Relaxed point defects in Tm2CO (C2/c)

Each is one defect in a periodic cell, named by the atoms that it adds and removes. Nearby atoms may have rearranged, and its site needn't be the most stable one. Unless it was free, the lattice is the bulk crystal's, which may come from another functional.

O in place of one Tm atom (C16O17Tm31, charge -1), loosely relaxed in r2SCAN:
64
Lattice="0.0268 0 9.7454 -6.8246 -6.8515 4.8696 6.8246 -6.8515 -4.8696" pbc="T T T"
Tm 5.946 -7.723 -1.253
Tm 2.582 -4.3 -1.27
O 4.235 -9.414 -1.204
Tm 2.525 -7.761 -1.178
C 4.269 -5.994 -1.223
Tm 2.487 -11.131 -1.141
O 2.015 -8.676 0.924
Tm 0.757 -12.75 1.172
O -1.01 -11.295 1.158
Tm 4.185 -9.484 1.247
O -0.992 -7.558 1.233
C 2.74 -7.566 1.196
Tm 4.272 -5.982 1.183
C -0.845 -4.301 1.213
O 2.559 -4.278 1.221
C -0.863 -0.882 1.211
Tm 0.765 -6.038 1.251
Tm 0.816 -2.548 1.273
O 0.843 -12.822 3.63
Tm 2.565 -11.137 3.563
C -2.559 -9.417 3.645
C 4.249 -9.406 3.626
Tm -0.808 -7.779 3.644
Tm -4.267 -7.708 3.618
O -2.576 -6.003 3.63
C 0.84 -6.026 3.648
Tm -0.823 -4.321 3.595
Tm -0.889 -11.152 3.688
Tm 2.525 -7.764 3.657
Tm 5.976 -7.709 3.685
O 4.266 -5.992 3.651
Tm 2.526 -4.308 3.705
C 0.848 -2.56 3.656
O 0.901 -9.392 3.85
Tm -2.532 -9.431 6.039
Tm 0.825 -5.987 6.033
Tm 0.905 -2.566 6.04
C -0.842 -11.156 6.077
Tm 0.817 -9.441 6.105
O -4.238 -7.785 6.096
C -0.865 -7.692 6.112
O 2.584 -7.712 6.059
Tm -2.567 -6.054 6.122
Tm 4.253 -6.007 6.142
C -4.15 -4.459 6.082
O -0.841 -4.275 6.092
C 2.54 -4.32 6.097
O -0.789 -0.859 6.106
Tm 0.844 -12.859 6.155
C 0.86 -9.405 8.384
C 0.862 -12.856 8.54
Tm -0.798 -11.121 8.519
O -2.543 -9.448 8.55
Tm -0.843 -7.735 8.531
C -2.56 -6.009 8.515
O 0.864 -2.587 8.522
Tm -4.267 -7.709 8.569
O 0.868 -6.055 8.584
Tm -0.898 -4.303 8.566
Tm -2.581 -5.996 10.919
Tm -2.503 -2.579 10.898
Tm -2.514 -9.426 11.018
C -4.257 -7.707 10.96
O -4.239 -4.286 10.956

O in place of one Tm atom (C16O17Tm31, charge -3), loosely relaxed in r2SCAN:
64
Lattice="0.0268 0 9.7454 -6.8246 -6.8515 4.8696 6.8246 -6.8515 -4.8696" pbc="T T T"
C 5.828 -7.792 -3.634
Tm 6.037 -7.626 -1.304
Tm 2.598 -4.317 -1.268
O 4.219 -9.462 -1.21
Tm 2.587 -7.742 -1.161
C 4.264 -6 -1.218
Tm 2.492 -11.2 -1.048
O -1.026 -11 1.172
Tm 0.894 -9.481 1.193
O -0.884 -7.698 1.238
C 2.556 -7.656 1.226
O 5.96 -7.689 1.198
Tm 4.295 -6.036 1.178
C -0.868 -4.328 1.226
O 2.559 -4.29 1.23
C 2.668 -10.973 1.28
Tm 0.849 -5.995 1.272
Tm 0.818 -2.47 1.292
Tm -4.288 -7.738 3.605
Tm 2.576 -7.696 3.614
Tm -0.83 -4.256 3.605
Tm -0.85 -11.146 3.693
C -2.548 -9.421 3.664
O 0.835 -9.438 3.654
C 4.299 -9.384 3.665
Tm -0.868 -7.695 3.712
O -2.576 -6.006 3.655
C 0.851 -6.01 3.671
O 4.259 -5.989 3.699
Tm 2.527 -4.274 3.725
C 0.827 -2.559 3.659
O -5.4 -6.239 4.702
Tm -2.519 -9.476 6.043
Tm 0.895 -2.551 6.041
Tm 0.859 -12.844 6.131
C -0.85 -11.156 6.103
O 2.561 -11.121 6.06
Tm 4.275 -9.416 6.06
O 2.504 -7.763 6.108
C -0.851 -7.686 6.109
Tm -2.765 -6.113 6.137
Tm 0.831 -5.984 6.056
Tm 4.385 -5.938 6.14
C 2.539 -4.297 6.105
O -0.786 -4.217 6.105
Tm 0.827 -9.42 6.168
O -4.082 -7.952 6.244
Tm -2.537 -2.573 6.151
Tm -4.259 -4.3 8.433
Tm -0.812 -11.111 8.518
O -2.512 -9.479 8.537
Tm -0.862 -7.71 8.483
C -2.574 -6.007 8.523
O 0.854 -5.981 8.531
C 0.858 -9.425 8.562
Tm -4.32 -7.659 8.567
Tm -0.906 -4.297 8.581
O 0.867 -2.527 8.581
O -5.97 -6.004 8.698
Tm -0.835 -0.87 8.681
C -4.245 -7.717 10.93
Tm -2.584 -5.969 10.924
Tm -2.585 -9.386 11.029
C -5.945 -6.015 13.2

O in place of one Tm atom (C16O17Tm31, charge -2, atomic moments summing to 0.7 μB), loosely relaxed in r2SCAN:
64
Lattice="0.0268 0 9.7454 -6.8246 -6.8515 4.8696 6.8246 -6.8515 -4.8696" pbc="T T T"
Tm 5.946 -7.722 -1.252
Tm 2.589 -4.3 -1.27
O 4.225 -9.414 -1.18
C 4.279 -5.992 -1.238
Tm 2.482 -11.127 -1.116
Tm 2.525 -7.749 -1.112
O 2.021 -8.605 1.002
Tm 0.776 -12.772 1.169
O -1.015 -11.292 1.157
O -0.994 -7.562 1.229
C 2.78 -7.477 1.217
Tm 4.278 -5.948 1.178
C -0.85 -4.298 1.205
O 2.576 -4.24 1.221
C -0.878 -0.89 1.212
Tm 4.154 -9.452 1.254
Tm 0.766 -6.07 1.258
Tm 0.819 -2.565 1.27
Tm 2.548 -11.134 3.542
O 0.84 -12.838 3.632
C -2.56 -9.42 3.638
C 4.24 -9.419 3.632
Tm 2.52 -7.772 3.614
Tm -4.264 -7.698 3.606
O -2.573 -6.001 3.615
C 0.835 -6.034 3.643
Tm -0.824 -4.327 3.594
Tm -0.884 -11.157 3.686
Tm -0.807 -7.789 3.658
Tm 5.964 -7.695 3.684
O 4.271 -5.983 3.667
Tm 2.528 -4.313 3.703
C 0.845 -2.57 3.654
O 0.886 -9.406 3.846
Tm -2.518 -9.43 6.033
Tm 0.849 -6.016 6.036
Tm 0.901 -2.569 6.038
C -0.821 -11.146 6.077
Tm 0.84 -9.443 6.118
O -4.243 -7.794 6.085
C -0.849 -7.7 6.09
O 2.575 -7.71 6.052
Tm -2.552 -6.054 6.127
Tm 4.255 -6.022 6.139
C -4.173 -4.491 6.077
O -0.85 -4.275 6.087
C 2.535 -4.315 6.094
O -0.781 -0.865 6.105
Tm 0.845 -12.86 6.152
C 0.841 -9.424 8.383
Tm -0.795 -11.116 8.522
O -2.546 -9.446 8.544
Tm -0.845 -7.732 8.517
C -2.559 -6.019 8.514
O 0.863 -2.59 8.519
Tm -4.268 -7.71 8.56
O 0.861 -6.056 8.578
Tm -0.902 -4.298 8.559
C -4.259 -7.712 10.949
Tm -2.586 -5.995 10.917
Tm -2.515 -2.587 10.895
Tm -2.512 -9.431 11.018
O -4.242 -4.296 10.955
C -5.966 -6.017 13.406

C in place of one O atom (C17O15Tm32, charge -2), loosely relaxed in r2SCAN:
64
Lattice="0.0268 0 9.7454 -6.8246 -6.8515 4.8696 6.8246 -6.8515 -4.8696" pbc="T T T"
Tm 5.971 -7.699 -1.267
Tm 2.612 -4.282 -1.285
Tm 2.51 -11.131 -1.158
Tm 2.561 -7.703 -1.171
C 4.261 -6.026 -1.199
Tm 0.832 -12.818 1.181
C -0.847 -11.102 1.211
Tm 0.855 -9.434 1.162
O -0.845 -7.656 1.214
C 2.579 -7.68 1.216
Tm 4.279 -5.99 1.176
C -0.847 -4.303 1.214
O 2.573 -4.276 1.225
C -0.847 -0.894 1.213
Tm 4.237 -9.415 1.263
Tm 0.868 -5.998 1.265
Tm 0.827 -2.554 1.272
C 4.289 -9.407 3.648
Tm -4.263 -7.702 3.596
Tm 2.571 -7.707 3.601
O -2.537 -5.989 3.642
O 4.274 -6.013 3.626
Tm -0.806 -4.287 3.594
O -2.539 -2.578 3.649
Tm -0.873 -11.138 3.65
C -2.576 -9.386 3.674
O 0.91 -9.398 3.686
Tm -0.842 -7.715 3.701
Tm 6.001 -7.694 3.702
C 0.863 -6.009 3.653
Tm 2.542 -4.28 3.715
C 0.865 -2.557 3.652
Tm -2.508 -9.422 6.033
Tm 0.88 -6.001 6.045
Tm 0.915 -2.564 6.037
Tm 0.872 -12.841 6.131
C -0.835 -11.147 6.084
Tm 0.834 -9.424 6.14
O -4.236 -7.731 6.09
C -0.835 -7.689 6.084
O 2.569 -7.73 6.082
Tm -2.55 -6.001 6.126
Tm 4.32 -5.969 6.124
C -4.199 -4.302 6.085
O -0.834 -4.271 6.086
C 2.533 -4.3 6.088
O -0.835 -0.864 6.086
Tm -0.803 -11.139 8.521
O -2.575 -9.401 8.483
C 0.908 -9.386 8.496
Tm -0.832 -7.718 8.467
O -5.933 -6.014 8.542
C -2.532 -6.011 8.52
O 0.872 -5.989 8.525
Tm -4.217 -4.283 8.454
O 0.877 -2.581 8.522
Tm -4.248 -7.707 8.566
Tm -0.867 -4.285 8.577
Tm -2.535 -6.001 10.909
O -4.238 -4.275 10.947
Tm -2.497 -2.556 10.898
Tm -2.524 -9.43 11.007
C -4.249 -7.68 10.952
C -5.927 -6.025 13.372

C in place of one Tm atom (C17O16Tm31, charge +1), loosely relaxed in r2SCAN:
64
Lattice="0.0268 0 9.7454 -6.8246 -6.8515 4.8696 6.8246 -6.8515 -4.8696" pbc="T T T"
C 5.845 -7.819 -3.66
Tm 2.638 -10.963 -1.38
Tm 6.057 -7.618 -1.341
Tm 2.603 -4.292 -1.268
Tm 2.581 -7.66 -1.186
C 4.29 -6 -1.211
C 2.208 -11.491 1.087
Tm 0.825 -9.408 1.13
O -1.047 -10.942 1.204
C 2.563 -7.766 1.209
O -0.858 -7.731 1.185
Tm 4.293 -5.979 1.193
C -0.865 -4.342 1.213
O 2.575 -4.321 1.234
Tm 4.352 -9.309 1.268
O 5.947 -7.723 1.323
Tm 0.882 -5.962 1.265
Tm 0.833 -2.483 1.275
O 0.872 -9.484 3.632
Tm 2.566 -7.719 3.605
C 0.881 -6.028 3.648
Tm -0.78 -4.27 3.599
Tm -0.852 -11.143 3.656
C -2.537 -9.406 3.682
Tm -4.202 -7.734 3.682
Tm -0.837 -7.701 3.691
O -2.545 -6.002 3.673
O 4.344 -6 3.703
Tm 2.536 -4.268 3.722
O -2.589 -2.62 3.686
C 0.865 -2.542 3.671
Tm 6.007 -7.688 3.816
C -5.342 -5.386 5.104
Tm -2.505 -9.451 6.047
Tm 0.908 -6.013 6.038
O 2.528 -11.18 6.101
Tm 0.81 -9.39 6.117
O -4.102 -7.92 6.147
C -0.837 -7.697 6.088
O 2.527 -7.747 6.071
Tm -2.548 -6.092 6.117
Tm 4.386 -5.929 6.131
O -0.937 -4.288 6.065
C 2.539 -4.296 6.103
Tm 0.922 -2.551 6.064
C -0.818 -11.191 6.177
Tm -0.817 -11.059 8.536
C 0.913 -9.404 8.509
Tm -4.291 -7.666 8.508
Tm -0.833 -7.693 8.475
C -2.568 -6.006 8.504
O 0.893 -5.992 8.526
Tm -4.251 -4.336 8.463
C -2.587 -2.616 8.46
O -2.524 -9.42 8.557
Tm -0.875 -4.286 8.568
O 0.873 -2.525 8.574
O -5.96 -6.004 8.795
Tm -2.506 -6.019 10.915
Tm -2.498 -2.547 10.89
Tm -2.596 -9.39 11.025
Tm -5.948 -5.988 10.981
C -4.289 -7.668 11.067
C -5.85 -5.904 13.736

C in place of one Tm atom (C17O16Tm31, charge +3), loosely relaxed in r2SCAN:
64
Lattice="0.0268 0 9.7454 -6.8246 -6.8515 4.8696 6.8246 -6.8515 -4.8696" pbc="T T T"
C 5.997 -7.67 -3.653
Tm 2.62 -7.671 -1.264
Tm 2.603 -4.283 -1.247
C 4.24 -6.051 -1.131
C 1.534 -9.422 0.216
Tm 0.741 -12.791 1.203
O -1.039 -11.304 1.185
C 2.189 -10.345 1.162
C 2.203 -8.541 1.164
O -1.026 -7.523 1.179
Tm 0.73 -6.038 1.247
Tm 4.372 -5.895 1.211
C -0.818 -4.315 1.202
O 2.588 -4.32 1.235
O 5.943 -7.686 1.26
Tm 0.864 -2.561 1.266
O 0.875 -12.771 3.625
Tm 2.56 -11.049 3.589
Tm 2.505 -7.818 3.595
Tm -4.254 -7.709 3.626
C 0.912 -6.075 3.624
O 4.237 -6.055 3.607
Tm -4.243 -4.335 3.62
Tm -0.776 -4.286 3.588
O -2.533 -2.576 3.602
C 0.864 -2.551 3.646
Tm -0.824 -0.848 3.603
Tm -0.837 -11.087 3.684
C -2.522 -9.408 3.664
Tm -0.778 -7.789 3.659
O -2.593 -5.926 3.702
Tm 2.544 -4.318 3.698
O 0.88 -9.424 3.979
Tm 0.893 -6.009 6.035
Tm 0.99 -2.569 6.04
Tm -2.516 -9.415 6.064
O -4.236 -7.67 6.095
Tm -2.45 -6.098 6.104
Tm 4.276 -5.999 6.128
O -0.892 -4.296 6.066
C 2.549 -4.318 6.108
Tm -2.378 -2.566 6.12
C -0.867 -11.161 6.162
O 2.553 -11.07 6.155
Tm 0.841 -9.418 6.195
O 2.55 -7.768 6.158
C -0.857 -7.679 6.155
C -2.617 -5.92 8.444
O 0.89 -2.561 8.534
C -2.508 -2.547 8.478
C 0.93 -12.792 8.598
Tm -0.801 -11.146 8.576
O -2.477 -9.408 8.573
Tm -4.262 -7.676 8.557
Tm -0.863 -7.694 8.566
O 0.921 -6.072 8.61
Tm -0.859 -4.278 8.559
Tm -0.82 -0.862 8.568
C 0.946 -9.401 8.675
Tm -2.559 -5.98 10.903
Tm -2.448 -2.564 10.919
Tm -2.499 -9.416 11.017
C -4.272 -7.667 10.966
Tm -5.937 -5.99 11.027

C in place of one Tm atom (C17O16Tm31, charge -1), loosely relaxed in r2SCAN:
64
Lattice="0.0268 0 9.7454 -6.8246 -6.8515 4.8696 6.8246 -6.8515 -4.8696" pbc="T T T"
Tm 2.629 -4.328 -1.273
O 4.233 -9.455 -1.214
Tm 2.607 -7.71 -1.18
C 4.315 -6.002 -1.226
Tm 2.552 -11.104 -1.064
C 0.434 -12.676 -0.129
Tm 0.889 -9.485 1.182
O -0.85 -7.699 1.236
C 2.582 -7.675 1.229
Tm 4.301 -6.025 1.176
C -0.847 -4.345 1.232
O 2.588 -4.297 1.231
C -0.951 -1.011 1.224
Tm 0.863 -6.004 1.283
Tm 0.825 -2.521 1.28
O -1.023 -10.832 1.398
Tm 2.588 -7.7 3.623
Tm -0.798 -4.268 3.616
Tm -0.786 -0.81 3.552
Tm -0.837 -11.124 3.672
O 0.857 -9.462 3.661
C -2.577 -9.391 3.702
C 4.28 -9.421 3.667
Tm -4.214 -7.77 3.663
Tm -0.826 -7.7 3.724
O -2.616 -6.016 3.707
C 0.865 -6.02 3.676
O 4.289 -6.001 3.683
Tm 2.541 -4.291 3.727
C 0.866 -2.56 3.678
Tm -2.512 -9.448 6.042
Tm 4.272 -9.428 6.052
O -4.098 -7.882 6.143
O 2.511 -7.818 6.114
C -0.814 -7.696 6.107
Tm -2.622 -6.06 6.144
Tm 0.9 -6.012 6.063
Tm 4.565 -5.876 6.098
O -0.778 -4.26 6.111
C 2.603 -4.307 6.093
C -4.116 -4.18 6.078
Tm -2.544 -2.568 6.141
Tm 0.918 -2.578 6.059
O -0.805 -0.83 6.137
C -0.819 -11.169 6.173
Tm 0.849 -9.418 6.167
Tm -4.248 -4.317 8.402
Tm -0.866 -11.021 8.48
Tm -4.284 -7.679 8.521
Tm -0.824 -7.674 8.5
C -2.56 -6.019 8.537
O 0.895 -5.993 8.527
O -2.53 -9.422 8.55
C 0.87 -9.433 8.557
Tm -0.884 -4.305 8.59
O 0.864 -2.537 8.566
Tm -0.882 -0.951 8.626
O -5.95 -6.014 8.722
Tm -5.943 -5.999 10.926
Tm -2.562 -5.973 10.94
Tm -2.585 -9.354 11.033
C -4.266 -7.679 11.032
O -4.253 -4.321 10.987
C -5.925 -6.044 13.3

Tm in place of one O atom (C16O15Tm33, charge +3), relaxed in r2SCAN:
64
Lattice="0.0268 0 9.7454 -6.8246 -6.8515 4.8696 6.8246 -6.8515 -4.8696" pbc="T T T"
Tm 5.967 -7.676 -1.313
Tm 2.55 -11.128 -1.159
Tm 2.596 -7.696 -1.194
C 4.294 -6.012 -1.179
Tm 2.401 -4.283 -1.123
Tm 0.924 -9.397 1.132
Tm 4.275 -9.417 1.218
C 2.558 -7.7 1.193
O -0.843 -7.623 1.184
Tm 4.295 -6.007 1.181
C -0.828 -4.287 1.199
O 2.584 -4.252 1.191
C -0.829 -0.848 1.187
Tm 0.844 -6.013 1.256
Tm 0.845 -2.549 1.284
Tm -2.249 -11.246 2.231
Tm 2.518 -7.777 3.475
O 4.304 -6.007 3.54
C -2.479 -9.471 3.573
Tm -4.209 -7.696 3.594
O -2.514 -6.022 3.631
C 0.896 -6.003 3.647
Tm -0.781 -4.273 3.596
O -2.525 -2.549 3.642
C 0.892 -2.543 3.646
O 0.958 -9.424 3.72
C 4.312 -9.359 3.663
Tm -0.832 -7.691 3.679
Tm 2.553 -4.273 3.658
Tm -0.507 -11.095 4.027
Tm 4.106 -6.49 5.685
Tm -2.485 -9.392 6.046
Tm -5.917 -6.036 6.004
Tm 0.854 -5.974 6.016
Tm 0.93 -2.557 5.989
O 2.506 -7.803 6.148
O -4.239 -7.732 6.077
C -0.814 -7.691 6.06
Tm -2.512 -5.97 6.104
C -4.219 -4.298 6.072
O -0.806 -4.263 6.079
C 2.664 -4.322 6.05
O -0.793 -0.873 6.085
C -0.805 -11.147 6.165
Tm 0.901 -9.366 6.213
Tm -0.808 -7.668 8.438
Tm -4.171 -4.274 8.442
Tm -0.775 -11.148 8.488
O -2.534 -9.362 8.452
C 0.893 -9.402 8.543
Tm -4.283 -7.624 8.479
C -2.517 -5.987 8.5
O 0.887 -5.954 8.508
O 0.914 -2.58 8.503
Tm -0.743 -0.928 8.482
O -5.892 -5.978 8.593
Tm -0.865 -4.287 8.552
Tm -2.591 -9.033 10.729
C -4.246 -7.642 10.939
Tm -2.527 -5.91 10.9
Tm -2.471 -2.674 10.896
O -4.187 -4.274 10.972
Tm -5.908 -6.006 11.058
C -5.893 -6.02 13.402

Tm in place of one O atom (C16O15Tm33, charge +5), loosely relaxed in r2SCAN:
64
Lattice="0.0268 0 9.7454 -6.8246 -6.8515 4.8696 6.8246 -6.8515 -4.8696" pbc="T T T"
C 5.975 -7.588 -3.667
Tm 5.976 -7.658 -1.295
O 4.283 -9.391 -1.207
Tm 2.59 -7.699 -1.202
C 4.294 -5.971 -1.204
Tm 2.515 -4.262 -1.201
Tm 2.521 -11.12 -1.141
C 2.565 -11.132 1.244
Tm 0.922 -9.32 1.155
C 2.545 -7.708 1.163
O -0.848 -7.603 1.178
Tm 0.846 -5.974 1.227
Tm 4.279 -6.006 1.205
C -0.83 -4.267 1.216
O 2.587 -4.235 1.169
Tm 0.822 -2.563 1.262
Tm -1.991 -11.468 2.042
Tm 2.477 -7.801 3.443
C -2.38 -9.536 3.468
O 4.326 -5.996 3.497
Tm -4.218 -7.683 3.59
O -2.514 -6.018 3.645
Tm -0.786 -4.268 3.603
C 0.897 -2.537 3.647
O 0.939 -9.428 3.722
C 4.301 -9.306 3.706
Tm -0.841 -7.669 3.674
C 0.919 -5.996 3.654
Tm 2.552 -4.27 3.653
Tm -0.581 -11.033 4.097
Tm 3.976 -6.629 5.571
O -4.218 -7.739 6.036
Tm -5.809 -6.13 6.011
Tm 0.837 -5.986 6.033
C 2.831 -4.39 6.049
Tm 0.903 -2.536 5.988
Tm -2.502 -9.371 6.082
C -0.842 -7.68 6.061
Tm -2.502 -5.952 6.113
O -0.809 -4.247 6.094
Tm -2.551 -2.571 6.091
O -0.801 -0.882 6.08
C -0.841 -11.154 6.213
Tm 0.874 -9.355 6.235
O 2.418 -7.828 6.233
Tm -0.805 -11.146 8.458
O -2.524 -9.364 8.455
Tm -0.826 -7.672 8.469
Tm -4.273 -7.633 8.507
C -2.526 -5.978 8.506
O 0.908 -5.905 8.5
Tm -4.195 -4.281 8.462
O 0.937 -2.583 8.498
Tm -0.746 -0.901 8.475
C 0.858 -9.397 8.576
O -5.913 -5.962 8.583
Tm -0.861 -4.28 8.558
Tm -2.62 -9.066 10.813
C -4.255 -7.663 10.947
Tm -2.523 -5.91 10.906
Tm -2.486 -2.695 10.921
Tm -5.891 -5.992 11.049
O -4.214 -4.278 10.993
C -5.88 -6.027 13.4

Tm in place of one O atom (C16O15Tm33, charge +4, atomic moments summing to 0.8 μB), loosely relaxed in r2SCAN:
64
Lattice="0.0268 0 9.7454 -6.8246 -6.8515 4.8696 6.8246 -6.8515 -4.8696" pbc="T T T"
C 5.983 -7.636 -3.673
Tm 5.965 -7.657 -1.308
Tm 2.539 -11.12 -1.154
Tm 2.593 -7.688 -1.199
C 4.295 -5.994 -1.182
Tm 2.461 -4.267 -1.163
Tm 0.922 -9.368 1.138
Tm 4.273 -9.416 1.218
C 2.55 -7.708 1.182
O -0.848 -7.619 1.177
Tm 0.845 -5.994 1.241
Tm 4.285 -6.011 1.188
C -0.83 -4.274 1.21
O 2.581 -4.238 1.176
Tm 0.832 -2.554 1.273
Tm -2.105 -11.366 2.119
C -2.42 -9.524 3.508
Tm 2.49 -7.791 3.452
O 4.32 -6 3.516
Tm -4.211 -7.69 3.594
O -2.511 -6.024 3.637
C 0.908 -6.003 3.649
Tm -0.786 -4.269 3.598
C 0.897 -2.541 3.648
O 0.949 -9.43 3.718
C 4.309 -9.331 3.692
Tm -0.841 -7.68 3.68
Tm 2.55 -4.27 3.654
O -2.53 -2.545 3.654
Tm -0.541 -11.062 4.078
Tm 4.022 -6.57 5.616
Tm -5.865 -6.074 6.005
Tm 0.84 -5.973 6.025
C 2.746 -4.354 6.044
Tm 0.915 -2.548 5.986
Tm -2.497 -9.378 6.06
O -4.231 -7.73 6.057
C -0.828 -7.69 6.06
Tm -2.505 -5.96 6.113
C -4.227 -4.289 6.087
O -0.798 -4.255 6.088
O -0.791 -0.877 6.086
C -0.823 -11.149 6.201
Tm 0.888 -9.359 6.224
O 2.458 -7.826 6.202
Tm -4.186 -4.273 8.447
Tm -0.793 -11.149 8.479
O -2.524 -9.364 8.458
Tm -0.821 -7.673 8.458
Tm -4.282 -7.626 8.496
C -2.519 -5.98 8.504
O 0.9 -5.925 8.506
O 0.931 -2.578 8.505
Tm -0.745 -0.912 8.476
C 0.873 -9.403 8.557
O -5.901 -5.964 8.59
Tm -0.86 -4.281 8.554
Tm -2.617 -9.051 10.776
C -4.251 -7.651 10.944
Tm -2.525 -5.913 10.905
Tm -2.482 -2.685 10.912
O -4.196 -4.28 10.981
Tm -5.898 -5.997 11.054
C -5.88 -6.029 13.4

Tm in place of one C atom (C15O16Tm33, charge +3), relaxed in r2SCAN:
64
Lattice="0.0268 0 9.7454 -6.8246 -6.8515 4.8696 6.8246 -6.8515 -4.8696" pbc="T T T"
Tm 2.595 -4.315 -1.306
Tm 2.599 -7.731 -1.172
C 4.268 -6.004 -1.227
O 4.19 -9.364 -1.096
Tm 6.071 -7.395 -1.048
Tm 1.194 -2.455 1.038
Tm 0.83 -12.818 1.122
Tm 0.879 -9.44 1.127
O -0.86 -11.177 1.181
Tm 4.215 -9.404 1.199
O -0.853 -7.668 1.201
C 2.517 -7.687 1.188
Tm 0.876 -6.059 1.238
Tm 4.239 -5.955 1.199
O 2.562 -4.285 1.198
C -0.882 -0.996 1.207
Tm -1.007 -2.823 2.429
Tm -4.222 -7.688 3.538
Tm 2.56 -7.7 3.513
O 0.865 -12.817 3.616
O 0.826 -9.455 3.602
C -2.576 -9.422 3.644
C 4.254 -9.426 3.577
C 0.865 -6.081 3.633
O 4.255 -6.014 3.624
C 0.817 -2.638 3.619
Tm -0.897 -11.095 3.69
Tm -0.833 -7.821 3.685
O -2.563 -6.098 3.683
Tm -4.263 -4.301 3.675
Tm 2.504 -4.339 3.701
Tm -0.8 -4.75 4.065
Tm 3.895 -9.394 5.72
O 2.495 -11.155 5.997
Tm -2.459 -9.446 6.038
O 2.551 -7.718 6.007
C -4.263 -4.338 6.049
C -0.861 -11.178 6.071
Tm 0.777 -9.458 6.145
O -4.237 -7.713 6.115
C -0.84 -7.698 6.079
Tm 0.955 -6.113 6.14
Tm 4.312 -6.019 6.126
C 2.59 -4.338 6.073
Tm 0.921 -2.584 6.055
O -0.838 -0.886 6.086
Tm 0.895 -12.821 6.17
Tm -2.604 -6.082 6.184
O -0.816 -4.338 6.207
Tm -4.283 -4.349 8.394
Tm -0.804 -11.158 8.475
O -2.574 -9.425 8.52
C 0.865 -9.415 8.497
Tm -0.818 -7.727 8.499
O 0.836 -5.964 8.545
Tm -0.895 -4.299 8.461
O 0.879 -2.586 8.487
Tm -0.827 -0.894 8.53
Tm -4.196 -7.762 8.581
C -2.535 -5.996 8.568
C -4.239 -7.711 10.925
Tm -2.589 -6.045 10.921
Tm -2.574 -9.465 10.981
C -5.963 -6.036 13.396

Tm in place of one C atom (C15O16Tm33, charge +5), loosely relaxed in r2SCAN:
64
Lattice="0.0268 0 9.7454 -6.8246 -6.8515 4.8696 6.8246 -6.8515 -4.8696" pbc="T T T"
C 4.473 -6.261 -1.358
Tm 2.575 -4.27 -1.361
Tm 2.521 -7.687 -1.217
Tm 2.562 -11.081 -1.085
Tm 6.33 -6.558 -0.165
Tm 0.878 -9.382 1.119
Tm 0.964 -2.692 1.119
Tm 0.881 -12.759 1.191
C 2.531 -11.163 1.194
O -0.877 -11.147 1.155
Tm 4.24 -9.381 1.226
O -0.874 -7.703 1.154
C 2.512 -7.671 1.16
Tm 0.796 -6.039 1.217
O 2.536 -4.296 1.191
C -0.866 -4.147 1.217
Tm 4.039 -5.909 1.325
Tm -1.122 -1.477 2.86
Tm -0.913 -10.912 3.516
C -2.575 -9.441 3.606
O 0.823 -9.403 3.579
C 4.247 -9.414 3.602
Tm 2.512 -7.733 3.584
O -2.531 -6.024 3.639
C 0.838 -5.992 3.606
O 4.26 -6.001 3.617
Tm -0.849 -4.405 3.585
O -2.671 -2.717 3.587
C 0.778 -2.447 3.607
Tm -4.241 -7.697 3.653
Tm -0.861 -7.68 3.664
Tm 2.484 -4.255 3.706
Tm 4.12 -9.574 5.834
C -0.788 -11.392 5.93
Tm -2.497 -9.375 6.009
O -4.215 -7.805 6.04
C -0.839 -7.75 6.043
O 2.567 -7.739 6.022
Tm 0.839 -5.987 6.02
Tm 4.213 -5.946 6.028
C 2.596 -4.333 6.049
Tm 0.862 -2.522 6.014
Tm 0.816 -9.38 6.09
Tm -2.53 -5.979 6.111
O -0.851 -4.308 6.062
O -0.912 -1.034 6.325
O -5.756 -5.948 8.286
C 0.862 -9.466 8.448
Tm -0.859 -7.715 8.435
Tm -4.237 -4.302 8.401
Tm -0.806 -11.119 8.477
O -2.535 -9.499 8.463
Tm -4.289 -7.664 8.5
C -2.493 -6.018 8.497
O 0.914 -5.997 8.485
Tm -0.883 -4.287 8.502
O 0.91 -2.635 8.506
Tm -0.829 -0.878 8.493
Tm -2.626 -9.37 10.915
C -4.277 -7.678 10.931
Tm -2.492 -6.04 10.851
O -4.165 -4.294 10.914
Tm -5.629 -5.797 11.343
C -5.952 -6.092 13.501

Tm in place of one C atom (C15O16Tm33, charge +6, atomic moments summing to 0.8 μB), relaxed in r2SCAN:
64
Lattice="0.0268 0 9.7454 -6.8246 -6.8515 4.8696 6.8246 -6.8515 -4.8696" pbc="T T T"
C 4.5 -6.297 -1.399
Tm 2.573 -4.267 -1.36
Tm 2.528 -7.683 -1.22
Tm 2.569 -11.078 -1.092
Tm 6.346 -6.579 -0.198
O -0.874 -11.149 1.149
Tm 0.872 -9.375 1.117
Tm 1.017 -2.723 1.117
Tm 0.898 -12.729 1.2
Tm 4.233 -9.378 1.214
O -0.87 -7.695 1.154
C 2.508 -7.665 1.161
Tm 0.791 -6.041 1.215
O 2.541 -4.297 1.188
C -0.877 -4.084 1.224
Tm 4.051 -5.908 1.323
Tm -1.129 -1.532 2.814
Tm -0.916 -10.92 3.514
C -2.58 -9.441 3.605
O 0.819 -9.406 3.576
C 4.247 -9.396 3.619
Tm 2.501 -7.732 3.587
O -2.533 -6.02 3.634
C 0.836 -5.985 3.606
O 4.255 -6.007 3.622
Tm -0.847 -4.409 3.603
O -2.658 -2.711 3.644
C 0.757 -2.438 3.592
Tm -4.245 -7.7 3.661
Tm -0.867 -7.684 3.662
Tm 2.481 -4.249 3.703
Tm 4.07 -9.587 5.836
C -0.783 -11.405 5.92
Tm -2.489 -9.386 6.013
O -4.214 -7.802 6.048
C -0.839 -7.752 6.041
O 2.566 -7.733 6.017
Tm 0.832 -5.991 6.029
Tm 4.196 -5.924 6.012
C 2.6 -4.334 6.049
Tm 0.861 -2.522 6.008
Tm 0.81 -9.385 6.09
Tm -2.52 -5.978 6.116
C -4.283 -4.308 6.068
O -0.844 -4.301 6.067
O -0.903 -1.033 6.321
O -5.738 -5.942 8.278
C 0.871 -9.476 8.446
Tm -0.848 -7.712 8.434
Tm -4.245 -4.3 8.404
Tm -0.812 -11.113 8.481
O -2.541 -9.495 8.463
Tm -4.281 -7.664 8.499
C -2.492 -6.015 8.505
O 0.915 -5.99 8.492
Tm -0.881 -4.276 8.513
O 0.91 -2.631 8.511
Tm -0.85 -0.876 8.457
Tm -2.619 -9.366 10.919
C -4.282 -7.678 10.929
Tm -2.491 -6.043 10.865
O -4.168 -4.301 10.932
Tm -5.636 -5.802 11.363
C -5.986 -6.112 13.526
